Relaxed structures from a DFT study of these cases:
- S in place of one Ir atom 0.6 Å below the Si-terminated IrSi(011) surface; axes b < a < c
- S in place of one Ir atom 0.8 Å below the Si-terminated IrSi(011) surface; axes b < a < c
- S in place of one Ir atom 3.5 Å below the Si-terminated IrSi(011) surface; axes b < a < c

They can include metastable forms, forms that only their symmetry keeps from distorting, and reference structures, such as a clean host or a free molecule. Many lattices were held, and may come from another functional. Learned potentials proposed many of the starting structures, and made any amorphous part.

A slab (31 Ir, 1 S and 32 Si atoms), relaxed in rev-vdW-DF2 with the first 20 atoms held:
64
Lattice="9.0045 0 0 -2.1388 8.7468 0 0 0 24.1" pbc="T T F"
Si 1.628 0.965 5.5
Si 7.384 2.563 5.5
Si 5.061 5.339 5.5
Si 1.812 6.936 5.5
Ir 3.87 0.513 6.288
Ir 8.356 0.492 6.288
Ir 2.784 4.865 6.288
Ir 7.303 4.887 6.288
Ir 0.675 2.987 6.55
Ir 5.194 3.008 6.55
Ir -0.377 7.381 6.55
Ir 4.108 7.36 6.55
Si 6.166 0.937 7.338
Si 2.918 2.535 7.338
Si 0.594 5.311 7.338
Si 6.351 6.908 7.338
Si 2.835 0.018 8.418
Si 8.591 1.615 8.418
Si 6.268 4.391 8.418
Si 3.02 5.989 8.418
Ir -0.478 3.931 9.24
Ir 4.002 3.909 9.235
Ir -1.567 8.295 9.249
Ir 2.957 8.307 9.2
Ir 1.891 2.03 9.493
Ir 6.417 2.066 9.451
Ir 0.846 6.434 9.454
Ir 5.331 6.409 9.465
Si 4.164 1.577 10.21
Si -1.418 5.959 10.223
Si 1.794 4.354 10.278
Si 5.227 8.734 10.26
Si 7.486 3.442 11.35
Si 4.194 5.077 11.323
Si 1.895 7.816 11.325
Si 0.766 0.681 11.361
Ir 5.173 3.016 12.113
Ir -0.384 7.334 12.121
Ir 4.109 7.373 12.131
Ir 0.671 2.978 12.239
Ir 3.077 1.098 12.271
Ir 6.46 5.522 12.304
Ir 7.578 1.108 12.378
Ir 2.042 5.457 12.403
Si 3.004 3.404 13.116
Si 5.306 0.655 13.168
Si -0.29 5.034 13.222
Si 6.403 7.783 13.155
Si 5.838 4.09 14.19
Si 3.184 6.733 14.298
Si -0.076 8.455 14.284
Si -0.283 2.361 14.43
Ir 2.137 2.092 14.848
Ir 0.918 6.303 14.988
Ir 6.418 1.928 15.076
Ir 8.803 0.035 15.246
Ir 4.316 0.11 15.222
Ir 5.334 6.155 15.311
Ir 7.89 4.43 15.376
Si 1.312 4.111 15.699
Si 4.22 2.618 15.798
Si -1.28 6.783 15.886
Si 4.378 8.344 15.873
S 4.145 4.648 16.715

A slab (31 Ir, 1 S and 32 Si atoms), relaxed in rev-vdW-DF2 with the first 20 atoms held:
64
Lattice="9.0045 0 0 -2.1388 8.7468 0 0 0 24.1" pbc="T T F"
Si 1.628 0.965 5.5
Si 7.384 2.563 5.5
Si 5.061 5.339 5.5
Si 1.812 6.936 5.5
Ir 3.87 0.513 6.288
Ir 8.356 0.492 6.288
Ir 2.784 4.865 6.288
Ir 7.303 4.887 6.288
Ir 0.675 2.987 6.55
Ir 5.194 3.008 6.55
Ir -0.377 7.381 6.55
Ir 4.108 7.36 6.55
Si 6.166 0.937 7.338
Si 2.918 2.535 7.338
Si 0.594 5.311 7.338
Si 6.351 6.908 7.338
Si 2.835 0.018 8.418
Si 8.591 1.615 8.418
Si 6.268 4.391 8.418
Si 3.02 5.989 8.418
Ir -0.484 3.931 9.208
Ir 4.004 3.913 9.23
Ir -1.567 8.291 9.247
Ir 2.946 8.308 9.21
Ir 1.88 2.043 9.471
Ir 6.414 2.057 9.465
Ir 0.853 6.424 9.454
Ir 5.314 6.416 9.455
Si 4.146 1.581 10.246
Si -1.417 5.953 10.219
Si 1.804 4.351 10.283
Si 5.229 8.732 10.286
Si 7.533 3.416 11.343
Si 4.244 5.047 11.332
Si 0.816 0.678 11.351
Si 1.963 7.808 11.352
Ir -0.338 7.334 12.103
Ir 5.223 2.992 12.16
Ir 4.185 7.331 12.212
Ir 3.136 1.084 12.35
Ir 0.725 2.958 12.262
Ir 6.569 5.456 12.292
Ir 7.627 1.091 12.412
Ir 2.063 5.452 12.408
Si 6.482 7.754 13.141
Si 5.363 0.643 13.192
Si 3.062 3.419 13.168
Si -0.25 5.026 13.213
Si 5.619 4.076 14.292
Si -0.05 8.436 14.255
Si -0.312 2.43 14.409
Si 3.181 6.576 14.367
Ir 2.091 2.069 14.85
Ir 5.491 6.341 14.917
Ir 0.924 6.282 15.015
Ir 6.432 1.937 15.149
Ir 4.341 0.05 15.219
Ir 8.87 0.138 15.203
Ir 7.794 4.473 15.34
Si 4.203 2.382 15.818
Si 1.161 4.113 15.804
Si 4.44 8.32 15.804
Si -1.266 6.852 15.879
S 2.402 2.922 17.205

A slab (31 Ir, 1 S and 32 Si atoms), relaxed in rev-vdW-DF2 with the first 20 atoms held:
64
Lattice="9.0045 0 0 -2.1388 8.7468 0 0 0 24.1" pbc="T T F"
Si 1.628 0.965 5.5
Si 7.384 2.563 5.5
Si 5.061 5.339 5.5
Si 1.812 6.936 5.5
Ir 3.87 0.513 6.288
Ir 8.356 0.492 6.288
Ir 2.784 4.865 6.288
Ir 7.303 4.887 6.288
Ir 0.675 2.987 6.55
Ir 5.194 3.008 6.55
Ir -0.377 7.381 6.55
Ir 4.108 7.36 6.55
Si 6.166 0.937 7.338
Si 2.918 2.535 7.338
Si 0.594 5.311 7.338
Si 6.351 6.908 7.338
Si 2.835 0.018 8.418
Si 8.591 1.615 8.418
Si 6.268 4.391 8.418
Si 3.02 5.989 8.418
Ir -0.483 3.935 9.217
Ir -1.564 8.288 9.244
Ir 2.953 8.307 9.203
Ir 3.998 3.927 9.257
Ir 6.419 2.064 9.435
Ir 1.894 2.04 9.471
Ir 0.848 6.428 9.451
Ir 5.32 6.414 9.479
Si 4.168 1.585 10.202
Si -1.419 5.955 10.227
Si 1.792 4.364 10.296
Si 5.228 8.738 10.283
Si 0.789 0.677 11.348
Si 7.516 3.424 11.348
Si 1.961 7.792 11.338
Si 4.235 5.06 11.369
Ir 5.218 2.979 12.105
Ir -0.322 7.344 12.124
Ir 0.735 2.981 12.19
Ir 4.169 7.352 12.238
Ir 3.113 1.114 12.274
Ir 6.543 5.465 12.316
Ir 7.622 1.1 12.404
Ir 2.045 5.495 12.466
Si 3.036 3.385 13.135
Si 6.469 7.757 13.144
Si 5.298 0.633 13.221
Si -0.233 5.053 13.162
Si 0.078 8.504 14.186
Si 5.561 4.031 14.28
Si -0.302 2.377 14.371
Si 3.082 6.775 14.378
Ir 6.415 1.831 15.028
Ir 2.054 2.026 14.96
Ir 5.463 6.37 14.957
Ir -0.008 0.047 15.192
Ir 3.285 4.531 15.175
Ir 7.786 4.552 15.22
Ir 2.134 8.735 15.482
Si 1.017 4.124 15.725
Si 4.261 2.441 15.876
Si -1.082 6.787 15.902
Si 4.522 8.337 15.852
S 0.897 7.211 16.806

A slab (31 Ir, 1 S and 32 Si atoms), relaxed in rev-vdW-DF2 with the first 20 atoms held:
64
Lattice="9.0045 0 0 -2.1388 8.7468 0 0 0 24.1" pbc="T T F"
Si 1.628 0.965 5.5
Si 7.384 2.563 5.5
Si 5.061 5.339 5.5
Si 1.812 6.936 5.5
Ir 3.87 0.513 6.288
Ir 8.356 0.492 6.288
Ir 2.784 4.865 6.288
Ir 7.303 4.887 6.288
Ir 0.675 2.987 6.55
Ir 5.194 3.008 6.55
Ir -0.377 7.381 6.55
Ir 4.108 7.36 6.55
Si 6.166 0.937 7.338
Si 2.918 2.535 7.338
Si 0.594 5.311 7.338
Si 6.351 6.908 7.338
Si 2.835 0.018 8.418
Si 8.591 1.615 8.418
Si 6.268 4.391 8.418
Si 3.02 5.989 8.418
Ir -0.5 3.925 9.226
Ir 4.008 3.927 9.238
Ir -1.563 8.281 9.212
Ir 2.929 8.304 9.237
Ir 1.859 2.056 9.443
Ir 0.829 6.41 9.438
Ir 6.426 2.047 9.466
Ir 5.309 6.425 9.461
Si 4.141 1.613 10.118
Si 1.809 4.35 10.308
Si -1.442 5.945 10.282
Si 5.269 8.735 10.304
Si 0.925 0.591 11.343
Si 2.047 7.579 11.323
Si 7.654 3.382 11.39
Si 4.378 4.977 11.373
Ir -0.188 7.319 12.146
S 3.748 1.263 12.278
Ir 0.881 2.875 12.266
Ir 5.382 3.003 12.295
Ir 4.248 7.277 12.262
Ir 7.76 1.037 12.43
Ir 6.733 5.418 12.446
Ir 2.151 5.371 12.454
Si 6.62 7.717 13.226
Si -0.085 4.986 13.33
Si 5.614 0.528 13.394
Si 3.176 3.433 13.385
Si 0.197 8.284 14.345
Si -0.06 2.298 14.431
Si 3.373 6.631 14.449
Si 5.778 3.953 14.467
Ir 2.271 1.892 15.085
Ir 5.7 6.272 15.128
Ir 6.699 1.786 15.204
Ir 1.131 6.162 15.214
Ir 0.115 0.018 15.306
Ir -1.005 4.333 15.414
Ir 2.383 8.698 15.384
Ir 3.562 4.398 15.48
Si -1.057 6.703 15.936
Si 4.506 2.288 15.968
Si 1.264 3.881 15.958
Si 4.689 8.254 15.955

A slab (31 Ir, 1 S and 32 Si atoms), relaxed in rev-vdW-DF2 with the first 20 atoms held:
64
Lattice="9.0045 0 0 -2.1388 8.7468 0 0 0 24.1" pbc="T T F"
Si 1.628 0.965 5.5
Si 7.384 2.563 5.5
Si 5.061 5.339 5.5
Si 1.812 6.936 5.5
Ir 3.87 0.513 6.288
Ir 8.356 0.492 6.288
Ir 2.784 4.865 6.288
Ir 7.303 4.887 6.288
Ir 0.675 2.987 6.55
Ir 5.194 3.008 6.55
Ir -0.377 7.381 6.55
Ir 4.108 7.36 6.55
Si 6.166 0.937 7.338
Si 2.918 2.535 7.338
Si 0.594 5.311 7.338
Si 6.351 6.908 7.338
Si 2.835 0.018 8.418
Si 8.591 1.615 8.418
Si 6.268 4.391 8.418
Si 3.02 5.989 8.418
Ir -0.491 3.931 9.212
Ir -1.574 8.285 9.197
Ir 2.932 8.311 9.156
Ir 4.001 3.94 9.26
Ir 0.825 6.425 9.446
Ir 6.428 2.031 9.463
Ir 1.887 2.051 9.462
Ir 5.313 6.419 9.465
Si 4.141 1.591 10.312
Si -1.428 5.951 10.288
Si 5.222 8.697 10.309
Si 1.809 4.354 10.359
Si 2.235 7.399 11.231
Si 0.821 0.6 11.3
Si 7.657 3.372 11.367
Si 4.401 4.957 11.403
S 3.408 0.498 12.227
Ir 5.365 2.884 12.172
Ir -0.187 7.378 12.214
Ir 0.896 2.858 12.267
Ir 4.357 7.218 12.343
Ir 7.729 1.037 12.418
Ir 6.777 5.395 12.446
Ir 2.203 5.347 12.557
Si 3.196 3.2 13.226
Si 5.499 0.592 13.31
Si -0.072 4.929 13.333
Si 6.635 7.739 13.252
Si -0.11 2.263 14.42
Si 5.745 3.918 14.365
Si 3.299 6.653 14.467
Si 0.116 8.243 14.51
Ir 5.641 6.255 15.039
Ir 2.214 1.857 15.062
Ir 6.655 1.769 15.186
Ir 1.06 6.136 15.224
Ir 3.491 4.365 15.284
Ir 0.052 0 15.362
Ir 7.94 4.3 15.404
Ir 2.349 8.696 15.385
Si 4.459 2.306 15.9
Si 1.217 3.845 15.918
Si 4.633 8.238 15.933
Si -1.155 6.636 15.98
